Relaxed structures from a DFT study of these cases:
- tetrakis(dimethylamido)hafnium adsorbed on a full inhibitor layer of aniline (bound by aniline + OH* → C6H6N* + H2O; 4.3 per nm²) on amorphous InGaZnO4 with 6.9 OH per nm²
- the reaction [C6H5N]H* + Hf(NMe2)4 → [C6H5N]Hf(NMe2)3* + HNMe2 (Hf(NMe2)4 = tetrakis(dimethylamido)hafnium) at a full inhibitor layer of aniline (bound by aniline + OH* → C6H6N* + H2O; 4.3 per nm²) on amorphous InGaZnO4 with 6.9 OH per nm²
- the reaction O-H* + Hf(NMe2)4 → O-Hf(NMe2)3* + HNMe2 (Hf(NMe2)4 = tetrakis(dimethylamido)hafnium) at a full inhibitor layer of aniline (bound by aniline + OH* → C6H6N* + H2O; 4.3 per nm²) on amorphous InGaZnO4 with 6.9 OH per nm²
- tetrakis(dimethylamido)hafnium adsorbed on a full inhibitor layer of aniline (bound by aniline + OH* → C6H6N* + H2O; 4.3 per nm²), less one molecule per cell, on amorphous InGaZnO4 with 6.9 OH per nm²
- the reaction O-H* + Hf(NMe2)4 → O-Hf(NMe2)3* + HNMe2 (Hf(NMe2)4 = tetrakis(dimethylamido)hafnium) at a full inhibitor layer of aniline (bound by aniline + OH* → C6H6N* + H2O; 4.3 per nm²), less one molecule per cell, on amorphous InGaZnO4 with 6.9 OH per nm²
- the reaction [C6H6N]* + Hf(NMe2)4 → NMe2* + [C6H6N]Hf(NMe2)3 (Hf(NMe2)4 = tetrakis(dimethylamido)hafnium) at a full inhibitor layer of aniline (bound by aniline + OH* → C6H6N* + H2O; 4.3 per nm²), less one molecule per cell, on amorphous InGaZnO4 with 6.9 OH per nm²

They can include metastable forms and reference structures, such as a clean host or a free molecule. Learned potentials proposed many of the starting structures, and made any amorphous part.

A slab (C38Ga12H63HfIn12N9O50Zn12), relaxed in r2SCAN+rVV10 with the first 49 atoms held:
197
Lattice="10.829 0 0 0.3179 10.7511 0 0 0 35" pbc="T T F"
H 6.159 1.301 6.038
H 9.985 6.903 6
O 6.706 1.677 6.732
H 1.831 8.44 6.737
O 10.09 6.826 6.95
O 8.868 9.608 7.05
H 6.772 5.285 7.134
O 2.513 8.651 7.381
H 3.297 10.146 7.561
Zn 3.717 7.121 7.902
Zn 6.086 3.032 8.03
O 6.423 4.947 7.963
O 2.601 5.678 8.016
In 7.698 0.346 8.124
Zn 0.766 6.134 8.088
Ga 9.493 8.29 8.071
O 3.888 10.652 8.162
O 5.386 7.717 8.442
O 4.489 2.702 9.114
O 0.259 7.92 9.051
O 1.716 3.176 9.243
Zn 1.709 9.127 9.236
Ga 4.83 9.322 9.173
O 7.258 2.042 9.269
In 2.622 1.39 9.402
H 9.552 5.044 9.396
O 10.501 5.272 9.447
O 6.345 10.305 9.376
O 8.415 7.617 9.45
In 3.377 4.463 9.578
In 6.727 6.307 9.645
O 9.246 10.389 9.787
O 0.994 0.127 9.881
O 3.435 8.629 10.243
In 5.629 1.426 10.6
O 8.09 4.944 10.619
O 4.987 5.459 10.582
Ga 10.218 0.599 10.681
O 9.913 2.411 10.734
Zn 8.079 2.971 10.749
In 10.23 7.105 10.838
In 7.68 9.351 10.783
In 0.573 3.853 10.89
O 3.678 0.929 11.12
O 2.184 5.177 11.183
Zn 4.381 7.154 11.381
O 6.287 7.765 11.385
O 6.467 2.804 11.964
Zn 2.419 8.977 11.968
O 0.572 8.527 11.792
O 6.533 0.059 11.978
O 10.444 5.514 12.172
Zn 5.709 4.58 12.287
Ga 8.725 4.959 12.42
O 8.763 8.3 12.463
O 10.059 0.36 12.606
O 1.523 2.515 12.719
Ga 2.921 1.255 12.788
O 3.321 7.422 12.933
Ga 7.112 7.509 13.053
Ga 10.298 9.335 13.054
In 2.36 5.539 13.174
O 7.21 5.684 13.208
O 2.866 10.253 13.306
O 9.052 3.421 13.378
In 6.568 1.263 13.597
O 4.189 4.589 13.562
O 4.401 1.604 13.876
In 10.746 2.133 14.114
Zn 4.124 8.726 14.143
O 5.999 8.331 14.246
H 0.825 7.299 14.473
O 1.028 6.329 14.575
Ga 4.593 3.236 14.709
O 0.268 8.923 14.654
O 6.464 3.015 14.885
O 7.714 10.606 14.942
Ga 8.208 3.557 15.047
Zn 1.805 10.143 15.011
O 1.02 1.108 15.581
O 9.174 2.13 15.637
H 3.041 5.552 15.635
Ga 6.895 9.121 15.645
O 0.798 3.799 15.658
O 8.884 5.071 15.819
Ga 10.819 5.381 15.837
O 3.286 9.156 15.812
O 8.238 7.939 16.014
H 6.041 1.198 16.298
Zn 10.135 8.573 16.282
Zn 8.439 0.6 16.406
H 3.971 9.562 16.377
N 3.846 3.179 16.451
C 3.402 5.551 16.65
H 4.328 2.433 16.955
O 10.409 6.741 17.031
H 2.786 7.559 17.019
H 10.598 0.026 17.113
In 1.729 2.507 17.077
Ga 8.551 6.44 17.06
C 3.939 4.386 17.185
N 5.809 9.526 17.158
C 6.258 1.056 17.344
C 3.243 6.675 17.439
N 10.081 10.237 17.362
H 2.725 10.716 17.389
H 6.855 3.1 17.614
H 5.566 8.714 17.719
N 2.652 0.766 17.96
C 6.222 10.583 17.953
C 6.648 2.155 18.107
H 6.425 6.282 18.121
H 9.393 2.342 18.491
H 10.315 3.861 18.471
C 4.398 4.375 18.495
N 7.368 6.137 18.472
C 3.678 6.644 18.751
H 8.31 8.801 18.802
H 2.69 9.078 18.83
C 10.035 10.084 18.773
H 4.796 3.461 18.906
H 0.871 5.908 18.855
O 1.661 3.456 18.991
H 0.614 0.538 19.071
C 9.623 3.253 19.051
C 2.881 0.357 19.24
H 8.695 3.8 19.184
C 4.258 5.503 19.273
C 6.294 10.516 19.348
H 3.55 7.497 19.386
C 9.066 9.303 19.398
C 6.707 2.062 19.484
H 1.212 7.477 19.591
C 3.065 9.751 19.594
C 10.995 10.707 19.568
C 0.64 6.545 19.703
H 10.414 6.834 19.655
H 5.644 7.665 19.738
C 7.372 6.409 19.848
H 6.025 9.604 19.858
H 3.438 2.271 20.004
C 6.371 0.859 20.091
H 6.982 2.925 20.071
H 10.753 2.077 20.189
C 3.268 1.237 20.269
H 4.581 5.497 20.297
N 10.23 2.936 20.365
H 9.158 5.316 20.389
C 6.354 7.2 20.405
C 8.304 5.872 20.746
C 9.046 9.194 20.781
Hf 1.544 3.936 20.865
C 3.348 9.294 20.868
C 11.007 10.551 20.946
H 8.617 1.707 20.987
H 4.971 3.057 20.956
N 0.954 5.881 20.959
H 3.224 8.242 21.105
H 6.411 0.765 21.171
H 8.268 8.615 21.254
C 9.222 2.53 21.36
H 0.648 0.268 21.527
C 3.571 0.766 21.536
H 8.582 3.377 21.605
C 10.014 9.809 21.564
C 4.81 3.689 21.822
H 5.514 4.537 21.763
C 6.206 7.375 21.77
N 3.447 4.136 21.93
H 1.35 7.716 21.921
C 3.772 10.171 21.86
C 0.722 6.822 22.038
H 10.514 7.176 22.026
C 8.151 6.046 22.118
H 5.4 7.997 22.138
H 3.914 1.466 22.284
H 9.742 2.196 22.253
H 9.998 9.692 22.642
H 5.12 3.124 22.719
C 7.1 6.778 22.651
N 0.961 3.055 22.806
H 8.869 5.594 22.786
H 3.99 9.821 22.862
H 10.499 4.694 22.976
H 0.917 6.401 23.022
H 1.962 1.233 23.074
C 3.353 4.927 23.136
H 4.019 5.804 23.087
H 2.345 5.281 23.319
C 1.428 1.985 23.642
C 10.943 3.916 23.593
H 6.993 6.896 23.722
H 3.662 4.343 24.02
H 10.12 3.357 24.069
H 0.585 1.49 24.156
H 2.099 2.352 24.442
H 0.666 4.402 24.418

A slab (C36Ga12H56HfIn12N8O50Zn12), relaxed in r2SCAN+rVV10 with the first 49 atoms held:
187
Lattice="10.829 0 0 0.3179 10.7511 0 0 0 35" pbc="T T F"
H 6.159 1.301 6.038
H 9.985 6.903 6
O 6.706 1.677 6.732
H 1.831 8.44 6.737
O 10.09 6.826 6.95
O 8.868 9.608 7.05
H 6.772 5.285 7.134
O 2.513 8.651 7.381
H 3.297 10.146 7.561
Zn 3.717 7.121 7.902
Zn 6.086 3.032 8.03
O 6.423 4.947 7.963
O 2.601 5.678 8.016
In 7.698 0.346 8.124
Zn 0.766 6.134 8.088
Ga 9.493 8.29 8.071
O 3.888 10.652 8.162
O 5.386 7.717 8.442
O 4.489 2.702 9.114
O 0.259 7.92 9.051
O 1.716 3.176 9.243
Zn 1.709 9.127 9.236
Ga 4.83 9.322 9.173
O 7.258 2.042 9.269
In 2.622 1.39 9.402
H 9.552 5.044 9.396
O 10.501 5.272 9.447
O 6.345 10.305 9.376
O 8.415 7.617 9.45
In 3.377 4.463 9.578
In 6.727 6.307 9.645
O 9.246 10.389 9.787
O 0.994 0.127 9.881
O 3.435 8.629 10.243
In 5.629 1.426 10.6
O 8.09 4.944 10.619
O 4.987 5.459 10.582
Ga 10.218 0.599 10.681
O 9.913 2.411 10.734
Zn 8.079 2.971 10.749
In 10.23 7.105 10.838
In 7.68 9.351 10.783
In 0.573 3.853 10.89
O 3.678 0.929 11.12
O 2.184 5.177 11.183
Zn 4.381 7.154 11.381
O 6.287 7.765 11.385
O 6.467 2.804 11.964
Zn 2.419 8.977 11.968
O 0.576 8.525 11.778
O 6.535 0.064 11.973
O 10.429 5.509 12.18
Zn 5.697 4.573 12.31
Ga 8.707 4.962 12.431
O 8.767 8.297 12.441
O 10.061 0.347 12.586
O 1.522 2.51 12.641
Ga 2.917 1.256 12.788
O 3.341 7.423 12.934
Ga 10.296 9.329 13.047
Ga 7.113 7.537 13.071
In 2.387 5.53 13.183
O 7.183 5.706 13.187
O 8.977 3.348 13.287
O 2.896 10.244 13.292
In 6.562 1.291 13.587
O 4.194 4.577 13.605
O 4.396 1.617 13.867
In 10.737 2.167 14.044
O 6.028 8.43 14.242
Zn 4.142 8.726 14.153
H 0.864 7.334 14.455
O 1.107 6.37 14.571
O 0.278 8.887 14.624
Ga 4.576 3.218 14.764
O 6.455 3.034 14.898
O 7.796 10.732 14.928
Ga 8.207 3.556 15
Zn 1.803 10.089 14.971
O 1.018 1.08 15.426
O 0.852 3.797 15.488
O 8.943 5.15 15.494
Ga 6.945 9.266 15.62
O 9.249 2.229 15.66
Ga 10.859 5.367 15.751
H 3.004 5.463 15.752
O 8.282 8.035 15.844
O 3.274 9.109 15.824
Zn 10.181 8.589 16.3
H 3.874 9.677 16.339
Zn 8.549 0.678 16.435
H 6.414 1.519 16.532
N 3.807 3.072 16.495
C 3.347 5.432 16.775
Ga 8.507 6.447 16.768
O 10.365 6.705 16.948
H 4.282 2.304 16.974
In 1.618 2.397 16.992
N 5.875 9.781 17.104
H 10.678 0.03 17.176
H 2.775 7.45 17.173
C 3.875 4.25 17.283
H 2.439 10.545 17.332
N 10.142 10.248 17.356
C 6.61 1.193 17.548
H 6.278 6.298 17.584
C 3.2 6.544 17.587
H 5.459 9 17.602
N 2.437 0.582 17.885
N 7.169 5.988 17.965
C 6.36 10.727 18.004
H 7.54 3.064 18.071
C 7.166 2.116 18.449
C 4.34 4.206 18.593
H 8.652 8.43 18.628
O 1.264 3.243 18.845
H 0.842 5.775 18.83
H 2.176 8.926 18.814
C 9.994 10.102 18.77
C 3.603 6.476 18.909
H 4.824 3.309 18.962
C 2.581 0.166 19.179
H 5.771 7.808 19.239
H 0.085 1.045 19.252
C 9.219 9.074 19.294
C 4.185 5.319 19.403
C 7.172 6.213 19.353
C 6.29 10.545 19.392
C 10.34 0.21 19.642
H 10.235 6.421 19.643
H 3.497 7.33 19.556
C 2.591 9.594 19.565
C 0.489 6.273 19.729
C 7.189 1.847 19.805
H 8.594 4.673 19.816
H 0.926 7.281 19.762
H 5.774 9.686 19.794
H 3.442 1.988 19.894
C 6.345 7.191 19.913
C 3.064 1.015 20.195
C 7.923 5.422 20.224
C 6.554 0.694 20.264
H 4.55 5.303 20.415
H 7.628 2.546 20.502
Hf 1.677 3.639 20.714
C 9.168 8.863 20.663
N 0.816 5.496 20.903
C 2.743 9.161 20.868
H 4.974 2.632 21.003
C 10.643 10.716 21.005
H 2.466 8.145 21.129
H 8.572 8.052 21.052
H 9.552 3.326 21.211
H 6.502 0.494 21.328
C 6.192 7.336 21.281
C 3.22 0.568 21.501
C 9.902 9.665 21.525
H 0.104 0.595 21.64
C 7.782 5.575 21.599
H 5.494 4.161 21.712
H 5.518 8.094 21.667
C 4.791 3.321 21.822
N 3.419 3.758 21.873
C 3.211 10.019 21.859
H 10.171 6.55 21.963
C 0.353 6.153 22.106
C 6.909 6.512 22.14
H 3.608 1.248 22.246
N 0.492 2.795 22.187
C 9.885 2.901 22.16
H 9.382 1.931 22.287
H 8.352 4.939 22.26
H 0.988 7.009 22.382
H 9.9 9.466 22.591
H 5.085 2.808 22.754
H 3.837 5.61 22.834
H 0.326 5.46 22.95
H 3.316 9.683 22.884
H 9.53 3.55 22.977
C 3.278 4.672 22.994
H 2.237 4.936 23.175
H 6.8 6.601 23.214
C 0.929 2.287 23.469
H 2.015 2.252 23.523
H 0.545 1.27 23.656
H 3.664 4.221 23.922
H 0.558 2.917 24.294

A slab (C38Ga12H63HfIn12N9O50Zn12), relaxed in r2SCAN+rVV10 with the first 49 atoms held:
197
Lattice="10.829 0 0 0.3179 10.7511 0 0 0 35" pbc="T T F"
H 6.159 1.301 6.038
H 9.985 6.903 6
O 6.706 1.677 6.732
H 1.831 8.44 6.737
O 10.09 6.826 6.95
O 8.868 9.608 7.05
H 6.772 5.285 7.134
O 2.513 8.651 7.381
H 3.297 10.146 7.561
Zn 3.717 7.121 7.902
Zn 6.086 3.032 8.03
O 6.423 4.947 7.963
O 2.601 5.678 8.016
In 7.698 0.346 8.124
Zn 0.766 6.134 8.088
Ga 9.493 8.29 8.071
O 3.888 10.652 8.162
O 5.386 7.717 8.442
O 4.489 2.702 9.114
O 0.259 7.92 9.051
O 1.716 3.176 9.243
Zn 1.709 9.127 9.236
Ga 4.83 9.322 9.173
O 7.258 2.042 9.269
In 2.622 1.39 9.402
H 9.552 5.044 9.396
O 10.501 5.272 9.447
O 6.345 10.305 9.376
O 8.415 7.617 9.45
In 3.377 4.463 9.578
In 6.727 6.307 9.645
O 9.246 10.389 9.787
O 0.994 0.127 9.881
O 3.435 8.629 10.243
In 5.629 1.426 10.6
O 8.09 4.944 10.619
O 4.987 5.459 10.582
Ga 10.218 0.599 10.681
O 9.913 2.411 10.734
Zn 8.079 2.971 10.749
In 10.23 7.105 10.838
In 7.68 9.351 10.783
In 0.573 3.853 10.89
O 3.678 0.929 11.12
O 2.184 5.177 11.183
Zn 4.381 7.154 11.381
O 6.287 7.765 11.385
O 6.467 2.804 11.964
Zn 2.419 8.977 11.968
O 0.567 8.523 11.817
O 6.569 0.075 11.982
O 1.526 2.375 12.231
O 10.415 5.534 12.203
Zn 5.68 4.581 12.289
Ga 8.694 4.981 12.439
O 8.765 8.309 12.445
O 10.005 0.332 12.553
Ga 2.915 1.248 12.856
O 3.299 7.349 12.91
Ga 7.112 7.547 13.08
Ga 10.284 9.316 13.071
O 8.926 3.293 13.178
O 7.18 5.718 13.196
In 2.287 5.425 13.266
O 3.054 10.17 13.258
In 6.527 1.307 13.586
In 10.747 2.156 13.586
O 4.256 4.655 13.646
O 4.418 1.726 13.922
O 6.011 8.463 14.213
Zn 4.101 8.611 14.153
O 1.039 4.044 14.587
H 1.021 7.509 14.63
O 1.529 1.291 14.684
O 11.069 9.154 14.711
Ga 4.731 3.34 14.808
O 1.302 6.579 14.755
Zn 1.888 10.166 14.917
O 7.44 0.049 15.009
O 6.596 2.999 14.973
Ga 8.373 3.466 14.971
O 9.115 5.086 15.336
O 9.589 2.174 15.508
O 8.313 8.021 15.625
Ga 6.956 9.252 15.601
Ga 0.177 5.389 15.701
O 3.251 9.116 15.839
H 3.785 5.949 15.915
Zn 8.85 0.59 16.199
In 1.623 2.664 16.239
Zn 10.203 8.582 16.357
H 3.983 9.513 16.351
N 3.827 3.309 16.503
Ga 8.512 6.414 16.511
H 6.227 1.247 16.576
O 10.312 6.741 16.892
H 4.193 2.505 17.02
C 3.586 5.717 16.959
N 5.839 9.476 17.103
H 2.188 0.291 17.226
O 0.603 4.255 17.2
C 3.68 4.403 17.413
H 3.02 7.717 17.413
N 10.046 10.184 17.491
N 1.661 1.064 17.62
C 6.036 1.051 17.623
N 7.169 5.823 17.641
H 6.263 6.269 17.575
H 5.633 8.604 17.579
H 10.946 10.672 17.576
C 3.155 6.723 17.821
H 0.981 4.735 17.947
C 5.97 10.514 18.032
H 6.443 3.073 18.197
H 9.277 4.378 18.376
C 6.141 2.089 18.543
H 9.488 7.856 18.732
C 3.431 4.128 18.762
C 9.517 10.009 18.824
C 7.456 5.399 18.935
C 1.584 0.919 18.995
H 2.623 9.644 18.956
H 3.509 3.109 19.126
C 2.844 6.436 19.146
H 9.165 1.363 19.247
C 8.606 4.637 19.192
C 9.269 8.734 19.332
H 0.82 2.889 19.393
C 5.663 10.318 19.383
C 8.986 0.367 19.639
C 3.011 5.137 19.618
C 2.254 10.446 19.591
H 5.357 9.332 19.721
C 1.112 1.941 19.833
H 5.712 6.29 19.823
H 2.46 7.211 19.8
C 5.841 1.881 19.882
C 6.604 5.698 20.007
C 5.43 0.615 20.287
C 8.882 4.192 20.476
H 5.936 2.692 20.592
H 9.764 3.585 20.645
C 8.819 8.573 20.639
H 2.783 4.894 20.65
C 8.565 0.202 20.95
H 8.634 7.573 21.015
C 2.134 10.255 20.955
C 1.001 1.74 21.201
H 0.282 6.428 21.237
H 5.179 0.434 21.326
C 6.9 5.264 21.292
H 2.414 9.3 21.382
C 8.036 4.502 21.538
H 4.046 7.696 21.47
C 8.634 9.682 21.455
H 8.415 1.079 21.57
H 5.792 7.847 21.727
C 1.346 0.522 21.777
H 0.637 2.547 21.829
H 4.614 4.084 21.907
H 3.581 2.649 21.991
H 0.786 4.908 22.004
H 6.234 5.533 22.106
C 0.44 5.924 22.203
C 4.808 7.962 22.207
H 4.694 9.033 22.443
H 8.262 4.154 22.539
H 0.666 8.545 22.486
H 8.294 9.556 22.477
C 4.162 3.365 22.589
H 10.284 5.859 22.687
H 1.242 0.365 22.844
N 1.396 6.627 23.03
H 4.981 2.799 23.065
N 4.693 7.132 23.387
C 0.918 7.956 23.377
N 3.33 4.036 23.565
H 6.762 7.177 23.841
H 2.048 2.383 23.886
H 1.682 8.515 23.935
Hf 3.075 6.014 23.986
H 10.841 7.914 24.002
C 5.787 7.405 24.3
C 2.686 3.077 24.448
H 5.812 8.464 24.602
H 3.424 2.469 24.994
H 2.063 3.587 25.189
H 5.702 6.809 25.213
N 2.827 6.18 26.002
H 4.509 4.93 26.216
H 1.095 7.351 26.15
C 3.787 5.48 26.831
C 1.823 6.852 26.792
H 1.273 6.146 27.433
H 3.298 4.742 27.485
H 4.356 6.166 27.476
H 2.265 7.611 27.455

A slab (C36Ga12H56HfIn12N8O50Zn12), relaxed in r2SCAN+rVV10 with the first 49 atoms held:
187
Lattice="10.829 0 0 0.3179 10.7511 0 0 0 35" pbc="T T F"
H 6.159 1.301 6.038
H 9.985 6.903 6
O 6.706 1.677 6.732
H 1.831 8.44 6.737
O 10.09 6.826 6.95
O 8.868 9.608 7.05
H 6.772 5.285 7.134
O 2.513 8.651 7.381
H 3.297 10.146 7.561
Zn 3.717 7.121 7.902
Zn 6.086 3.032 8.03
O 6.423 4.947 7.963
O 2.601 5.678 8.016
In 7.698 0.346 8.124
Zn 0.766 6.134 8.088
Ga 9.493 8.29 8.071
O 3.888 10.652 8.162
O 5.386 7.717 8.442
O 4.489 2.702 9.114
O 0.259 7.92 9.051
O 1.716 3.176 9.243
Zn 1.709 9.127 9.236
Ga 4.83 9.322 9.173
O 7.258 2.042 9.269
In 2.622 1.39 9.402
H 9.552 5.044 9.396
O 10.501 5.272 9.447
O 6.345 10.305 9.376
O 8.415 7.617 9.45
In 3.377 4.463 9.578
In 6.727 6.307 9.645
O 9.246 10.389 9.787
O 0.994 0.127 9.881
O 3.435 8.629 10.243
In 5.629 1.426 10.6
O 8.09 4.944 10.619
O 4.987 5.459 10.582
Ga 10.218 0.599 10.681
O 9.913 2.411 10.734
Zn 8.079 2.971 10.749
In 10.23 7.105 10.838
In 7.68 9.351 10.783
In 0.573 3.853 10.89
O 3.678 0.929 11.12
O 2.184 5.177 11.183
Zn 4.381 7.154 11.381
O 6.287 7.765 11.385
O 6.467 2.804 11.964
Zn 2.419 8.977 11.968
O 0.558 8.546 11.802
O 6.564 0.066 11.983
O 10.423 5.539 12.188
O 1.528 2.383 12.28
Zn 5.694 4.583 12.266
Ga 8.696 4.998 12.421
O 8.759 8.305 12.462
O 9.989 0.354 12.557
Ga 2.924 1.238 12.837
O 3.316 7.364 12.931
Ga 7.101 7.54 13.072
Ga 10.278 9.337 13.068
O 7.189 5.718 13.198
O 8.959 3.397 13.271
In 2.236 5.428 13.277
O 3.047 10.172 13.254
In 6.59 1.269 13.604
O 4.217 4.633 13.551
In 10.746 2.194 13.654
O 4.446 1.674 13.877
Zn 4.177 8.629 14.141
O 6.093 8.394 14.324
H 0.892 7.487 14.591
Ga 4.734 3.319 14.688
O 0.991 4.028 14.652
O 1.137 6.543 14.686
O 11.032 9.118 14.712
O 1.451 1.244 14.77
O 6.6 3.012 14.892
Zn 1.88 10.112 14.899
O 7.819 10.661 14.985
Ga 8.364 3.551 15.059
O 9.535 2.189 15.502
H 3.719 5.941 15.64
O 8.989 5.084 15.816
Ga 10.967 5.356 15.821
O 3.346 9.185 15.804
Ga 7.007 9.171 15.754
Zn 8.896 0.548 16.129
H 6.092 1.32 16.287
In 1.673 2.613 16.301
O 8.272 7.958 16.261
N 3.855 3.318 16.363
Zn 10.241 8.524 16.434
H 4.049 9.578 16.358
C 3.51 5.736 16.686
H 4.243 2.553 16.918
O 10.519 6.743 17.056
H 2.78 7.7 17.07
H 0.48 10.667 17.05
H 2.472 0.244 17.154
C 3.702 4.458 17.202
Ga 8.672 6.389 17.227
N 5.897 9.658 17.224
O 0.601 4.142 17.259
N 10.384 10.292 17.296
C 6.142 1.264 17.361
C 2.977 6.729 17.502
H 6.505 3.369 17.579
N 2.025 0.999 17.664
H 5.761 8.854 17.831
C 5.914 0.03 17.988
H 0.941 4.586 18.048
C 6.356 2.425 18.095
C 3.51 4.228 18.561
H 8.628 1.34 18.686
C 10.342 10.462 18.719
C 2.663 6.46 18.824
H 3.554 9.701 18.89
C 2.325 0.901 19.008
H 3.702 3.245 18.969
N 8.136 6.068 19.01
H 0.895 8.869 19.057
C 9.279 0.725 19.301
C 5.969 0.002 19.387
H 9.147 3.575 19.4
C 2.966 5.214 19.357
H 2.191 7.216 19.438
C 6.318 2.392 19.479
H 1.409 2.762 19.522
C 0.327 9.669 19.522
C 3.299 10.529 19.548
C 9.324 5.695 19.716
C 1.961 1.915 19.905
C 9.668 4.354 19.949
H 6.152 9.808 19.903
H 6.402 3.315 20.039
C 6.133 1.17 20.116
H 9.836 7.718 20.191
H 2.739 4.982 20.387
C 10.042 6.681 20.416
H 8.495 9.191 20.608
C 9.381 0.97 20.663
H 4.535 7.706 20.651
C 10.59 4.029 20.933
C 0.448 9.931 20.878
C 3.615 10.466 20.896
Hf 7.219 6.2 21.012
H 8.791 1.76 21.103
H 10.781 2.987 21.146
H 6.097 1.126 21.199
C 2.304 1.854 21.245
H 3.273 6.689 21.328
H 4.132 9.596 21.28
C 10.245 0.223 21.45
N 5.222 5.862 21.396
C 10.973 6.35 21.393
C 4.317 6.994 21.449
H 1.125 9.339 21.48
C 8.148 9.151 21.64
C 0.399 5.017 21.674
C 2.987 0.757 21.759
H 7.464 3.223 21.772
H 7.625 10.095 21.84
H 2.025 2.67 21.902
H 0.642 7.136 21.949
N 7.29 8.02 21.885
H 3.708 4.563 22.094
H 5.328 3.892 22.153
C 4.76 4.813 22.284
H 9.024 9.128 22.3
H 4.369 7.525 22.411
H 10.348 0.44 22.507
H 1.089 4.748 22.466
N 7.954 5.102 22.582
C 7.862 3.667 22.687
H 3.253 0.707 22.808
H 8.848 3.211 22.866
C 6.675 8.175 23.195
H 5.965 9.014 23.205
H 4.834 5.102 23.346
H 7.202 3.355 23.513
H 6.152 7.269 23.506
H 8.819 6.693 23.653
C 8.554 5.644 23.785
H 9.476 5.102 24.037
H 7.439 8.391 23.955
H 7.884 5.565 24.657
